Relaxed structures from a DFT study of the aqueous cleavage of the Si-O bond of Si(OH)3-OZr(OH)3 (a cluster model of a silicate of Zr) by F⁻; 3 further explicit waters

They can include metastable forms and fragments. Learned potentials proposed many of the starting structures.

The reactants' complex (1 F, 12 H, 10 O, 1 Si and 1 Zr atoms, charge -1, singlet), relaxed in B3LYP-D4 in a continuum of water:
25
pbc="F F F"
O -1.461 1.634 1.593
Zr -0.688 -0.269 1.361
O -2.307 -1.423 1.681
O 0.044 -0.368 3.243
O -0.89 0.083 -0.665
Si -0.958 1.303 -1.717
O 0.414 1.449 -2.595
O -2.111 1.109 -2.888
O -1.298 2.684 -0.877
F 2.446 0.464 -1.364
O 0.391 -2.221 0.75
O 1.92 -2.067 -1.398
O 1.425 0.528 0.929
H -1.401 2.096 2.441
H -2.87 -1.834 1.012
H 0.802 0.001 3.713
H 1.24 1.092 -2.156
H -3.034 1.207 -2.612
H -1.389 2.492 0.096
H -0.178 -3 0.658
H 0.984 -2.2 -0.063
H 2.75 -2.559 -1.313
H 2.182 -1.103 -1.436
H 2.117 0.388 1.592
H 1.869 0.514 0.017

The products' complex (1 F, 12 H, 10 O, 1 Si and 1 Zr atoms, charge -1, singlet), relaxed in B3LYP-D4 in a continuum of water:
25
pbc="F F F"
O 1.05 1.066 0.669
Zr 0.986 -0.345 -0.879
O 0.543 -1.213 -2.687
O 2.963 -0.281 -1.361
O 1.144 -1.973 0.383
Si -0.951 -0.759 2.878
O -0.307 -2.22 2.557
O -2.133 -0.352 1.839
O 0.176 0.402 3.03
F -1.65 -0.902 4.322
O -1.166 -0.295 -0.571
O 0.722 1.686 -2.079
O -1.76 2.236 -1.2
H 0.798 1.988 0.518
H -0.299 -1.123 -3.152
H 3.427 -0.529 -2.17
H 0.274 -2.221 1.732
H -1.824 -0.32 0.87
H 0.561 0.714 2.144
H 2.007 -2.402 0.481
H -1.686 -0.871 -1.149
H -0.165 2.074 -1.849
H 0.724 1.576 -3.042
H -1.781 2.772 -0.392
H -1.653 1.292 -0.889

An intermediate (1 F, 12 H, 10 O, 1 Si and 1 Zr atoms, charge -1, singlet), relaxed in B3LYP-D4 in a continuum of water:
25
pbc="F F F"
O 2.973 0.64 -1.457
Zr 1.006 0.135 -1.337
O 0.549 0.551 -3.259
O 0.763 2.343 -0.66
O -0.861 0.068 -0.565
Si -1.725 0.321 0.809
O -1.268 2.024 0.869
O -0.883 0.02 2.26
O -3.355 0.737 0.809
F -2.249 -1.403 0.844
O 1.254 -1.897 -1.429
O -0.336 -3.291 0.318
O 1.562 -0.001 0.996
H 3.563 1.095 -0.844
H -0.339 0.482 -3.637
H 0.001 2.366 0.01
H -1.481 2.495 1.685
H 1.526 2.773 -0.247
H -3.935 -0.038 0.821
H 2.11 -2.303 -1.628
H -1.035 -0.873 2.604
H -1.034 -2.632 0.509
H 0.262 -2.825 -0.316
H 0.784 -0.052 1.605
H 2.149 -0.732 1.241

An intermediate (1 F, 12 H, 10 O, 1 Si and 1 Zr atoms, charge -1, singlet), relaxed in B3LYP-D4 in a continuum of water:
25
pbc="F F F"
O -0.921 0.724 -2.866
Zr -1.338 0.27 -0.951
O -1.128 -1.783 -1.331
O -1.149 2.194 -0.162
O 0.778 0.204 -0.227
Si 1.699 0.599 1.276
O 3.115 0.316 0.416
O 0.914 -0.7 2.044
O 1.004 2.099 1.392
F 2.619 0.9 2.715
O -3.353 0.349 -0.946
O -1.61 -0.53 1.247
O 1.504 -2.062 -1.663
H -0.741 0.106 -3.587
H -1.425 -2.447 -0.693
H -1.904 2.659 0.224
H 3.91 0.393 0.963
H 1.153 -0.799 2.978
H 0.22 2.232 0.792
H 1.22 -0.523 -0.723
H -3.966 0.367 -0.199
H -2.116 0.041 1.845
H -0.718 -0.664 1.675
H 1.728 -1.866 -2.585
H 0.505 -2.08 -1.634

A reactant or product on its own (6 H, 7 O, 1 Si and 1 Zr atoms, singlet), relaxed in B3LYP-D4 in a continuum of water:
15
pbc="F F F"
O 0.551 -0.863 -2.465
Si 1.093 -1.087 -0.927
O 0.85 -2.677 -0.603
O 2.706 -0.822 -0.79
O 0.374 -0.093 0.111
Zr -0.959 0.975 1.136
O -1.797 2.242 -0.129
O -0.093 1.883 2.666
O -2.342 -0.222 1.905
H 0.48 0.044 -2.799
H -1.749 3.208 -0.177
H 3.302 -1.321 -1.368
H -0.033 -3.05 -0.747
H 0.793 2.274 2.696
H -3.176 -0.49 1.492
